Relaxed point defects in Ga2GeI8 (C2/m)

Each is one defect in a periodic cell, named by the atoms that it adds and removes. Nearby atoms may have rearranged, and its site needn't be the most stable one. Unless it was free, the lattice is the bulk crystal's, which may come from another functional.

One interstitial Ni atom (Ga10Ge5I40Ni, charge +2, atomic moments summing to 1.8 μB), loosely relaxed in r2SCAN+rVV10:
56
Lattice="-7.6155 4.3276 6.8038 -7.3386 -12.9827 -0.063 6.7849 4.3276 13.7966" pbc="T T T"
I -8.653 -10.924 1.646
I -5.004 -8.612 1.708
I -4.875 -4.277 1.651
I -1.308 -2.037 1.709
Ga -2.659 0.012 2.564
Ga -4.911 -4.239 4.187
I -6.315 -10.934 5.111
I -9.909 -8.648 5.05
I -6.381 -6.3 5.121
I -6.221 -2.107 5.058
I -2.76 0.031 5.14
I -2.627 -4.303 5.174
Ge -7.849 -4.557 6.601
Ge -0.272 -0.018 6.799
Ni -6.625 -2.593 7.618
I -8.886 -6.286 8.479
I -5.406 -0.269 8.522
I 2.234 0.025 8.538
I -1.775 1.944 8.541
I -5.108 4.36 8.504
I -5.283 -8.666 8.564
I -1.567 -6.62 8.629
I -4.993 -4.353 8.564
I -1.54 -2.17 8.56
I -8.982 -2.054 8.64
Ga -10.302 -4.248 9.45
Ga -2.911 -0.196 9.424
Ga -2.938 -8.67 9.489
Ga 2.103 0.038 11.093
Ga -5.206 4.37 11.067
Ga -5.169 -4.319 11.241
I 0.69 2.059 11.947
I -6.497 2.29 11.946
I -2.827 4.421 11.886
I -3.081 -8.662 12.047
I -6.541 -6.377 11.973
I -2.781 -4.356 11.988
I -10.404 -4.317 11.97
I -6.529 -2.267 11.987
I 0.768 -2.015 12.016
I -3.116 -0.05 11.98
Ge -0.594 0.027 13.61
Ge -0.572 -8.637 13.737
Ge -7.807 -4.352 13.827
I -5.35 -4.333 15.417
I -1.864 2.107 15.436
I -1.854 -2.064 15.462
I 1.759 4.327 15.505
I -1.865 6.597 15.46
I -5.549 0.021 15.579
Ga -3.136 0.02 16.222
Ga -5.503 -4.318 18.007
I -3.177 4.383 18.825
I -6.824 -2.258 18.864
I -3.344 0.034 18.917
I 0.5 6.619 18.91

One interstitial Ni atom (Ga10Ge5I40Ni, charge +4), relaxed in r2SCAN+rVV10:
56
Lattice="-7.6155 4.3276 6.8038 -7.3386 -12.9827 -0.063 6.7849 4.3276 13.7966" pbc="T T T"
I -8.556 -11.131 1.625
I -1.183 -2.313 1.718
I -4.884 -8.453 1.806
Ga -2.573 -0.148 2.616
Ga -4.881 -4.216 4.002
I -2.359 -4.329 4.927
I -9.908 -8.715 5.02
I -6.111 -2.184 4.99
I -10.059 -4.332 5.129
I -6.164 -6.178 5.157
I -2.748 -0.158 5.167
I 0.936 1.81 5.15
Ge -7.561 -4.198 6.68
Ge -0.334 -0.122 6.992
I -5.17 4.196 8.418
I -8.832 -6.131 8.516
I -5.15 -4.166 8.498
I 2.167 0.008 8.538
I -1.737 1.854 8.512
I -5.328 -8.593 8.574
I -8.792 -1.955 8.568
I -1.599 -6.496 8.677
I -1.788 -2.139 8.679
I -5.537 0.008 8.732
Ga -2.988 -8.555 9.463
Ga -10.161 -4.135 9.5
Ga -3.019 -0.108 9.665
Ni -7.754 0.008 10.234
Ga -5.326 -4.179 11.05
Ga -5.355 4.141 10.967
Ga 2.045 -0.037 11.125
I -6.718 -2.019 11.949
I -6.72 1.96 11.9
I -3.015 4.124 11.856
I -3.085 -8.661 12.023
I -6.682 -6.18 11.972
I -10.343 -4.198 12.048
I -3.028 -4.163 12.037
I 0.718 -2.069 12.022
I 0.712 2.026 11.962
I -3.16 -0.012 12.176
Ge -0.555 0.002 13.733
Ge -7.887 -4.21 13.805
I -9.169 -6.222 15.288
I 2.052 0.019 15.287
I -5.368 -4.325 15.369
I -1.831 2.07 15.45
I 1.915 4.162 15.423
I -1.821 -2.025 15.495
I -5.569 -0.016 15.579
Ga -3.158 0.034 16.339
Ga -5.464 -4.423 17.93
I -3.161 4.345 18.696
I 0.488 6.501 18.78
I -6.904 -2.435 18.915
Ge -0.845 8.535 20.46

One interstitial Ni atom (Ga10Ge5I40Ni), relaxed in r2SCAN+rVV10:
56
Lattice="-7.6155 4.3276 6.8038 -7.3386 -12.9827 -0.063 6.7849 4.3276 13.7966" pbc="T T T"
Ge -7.327 -12.943 -0.053
I -8.638 -10.896 1.679
I -1.321 -2.03 1.696
I -4.986 -8.644 1.799
I -4.984 -4.352 1.764
Ga -2.636 0.032 2.584
Ga -4.908 -4.352 4.34
I -6.297 -10.929 5.114
I -9.938 -8.651 5.113
I -2.511 -4.336 5.088
I -6.23 -2.295 5.206
I -2.778 0.022 5.157
I -6.214 -6.4 5.256
Ge -7.641 -4.335 6.847
Ge -0.294 0.002 6.848
I -1.673 -2.055 8.547
I -5.408 0.043 8.467
I 2.262 -0.032 8.529
I -5.101 4.349 8.533
I -5.293 -8.681 8.648
I -1.606 -6.593 8.638
I -8.914 -6.396 8.584
I -5.12 -4.322 8.602
I -8.956 -2.281 8.558
I -1.643 2.041 8.558
Ga -3.047 -0.001 9.317
Ga -2.928 -8.651 9.509
Ga -10.247 -4.349 9.461
Ga 2.125 -0.034 11.087
Ga -5.241 4.33 11.094
Ga -5.239 -4.316 11.159
I 0.79 -2.121 11.922
I -3.313 0.003 11.888
I -6.635 2.291 11.924
I -6.559 -6.373 12.049
I -10.374 -4.366 12.035
I -2.887 -4.261 12.045
I -6.635 -2.285 12.001
I 0.754 2.02 11.952
I -2.891 4.281 11.99
I -3.062 -8.634 12.077
Ge -0.785 -0.056 13.27
Ge -7.889 -4.332 13.746
I -5.354 -4.28 15.423
I -5.286 0.003 15.37
Ni -0.809 -0.021 15.499
I -1.631 2.34 15.535
I 1.786 4.316 15.549
I -1.875 6.6 15.514
I -1.637 -2.376 15.617
Ga -2.961 -0.011 16.322
Ga -5.489 -4.268 17.986
I -6.822 -2.213 18.861
I -3.287 0.012 18.904
I -3.185 4.349 18.878
I 0.489 6.662 18.89

One interstitial Ni atom (Ga10Ge5I40Ni, charge +1, atomic moments summing to 0.9 μB), loosely relaxed in r2SCAN+rVV10:
56
Lattice="-7.6155 4.3276 6.8038 -7.3386 -12.9827 -0.063 6.7849 4.3276 13.7966" pbc="T T T"
I -8.674 -10.955 1.649
I -4.896 -8.534 1.736
I -1.31 -2.075 1.69
Ga -2.672 -0.038 2.539
Ga -4.955 -4.168 4.143
I -6.316 -2.104 5.005
I -6.317 -10.948 5.089
I -9.906 -8.589 5.065
I -6.337 -6.249 5.072
I -2.641 -4.281 5.089
I -2.77 -0.013 5.109
Ge -7.723 -4.441 6.664
Ge -0.29 -0.061 6.793
Ni -6.535 -2.624 7.537
I -5.408 -0.33 8.449
I -8.833 -6.232 8.516
I -1.527 -2.229 8.508
I -8.88 -2.061 8.543
I 2.204 0.014 8.524
I -1.828 1.867 8.495
I -5.123 4.351 8.487
I -5.281 -8.63 8.557
I -1.568 -6.592 8.634
I -5.01 -4.394 8.58
Ga -2.963 -0.283 9.378
Ga -2.932 -8.644 9.47
Ga -10.175 -4.156 9.462
Ga 2.083 0.035 11.085
Ga -5.206 4.359 11.052
Ga -5.179 -4.32 11.187
I -3.113 -0.122 11.937
I 0.672 2.055 11.921
I -6.486 2.262 11.914
I -2.819 4.422 11.854
I -3.088 -8.651 12.031
I -6.546 -6.362 12.022
I -2.814 -4.36 12.028
I -10.362 -4.255 12.005
I -6.542 -2.268 11.993
I 0.771 -2.028 11.999
Ge -0.578 0.016 13.639
Ge -0.577 -8.649 13.718
Ge -7.845 -4.318 13.755
I -5.348 -4.306 15.426
I 1.921 0.068 15.383
I -1.9 2.094 15.364
I -1.859 -2.029 15.451
I -5.564 0.003 15.547
I 1.748 4.305 15.483
I -1.864 6.622 15.456
Ga -3.163 0.036 16.27
Ga -5.488 -4.29 17.995
I -3.185 4.404 18.786
I -6.843 -2.251 18.868
I -3.292 0.108 18.908
I 0.52 6.623 18.894
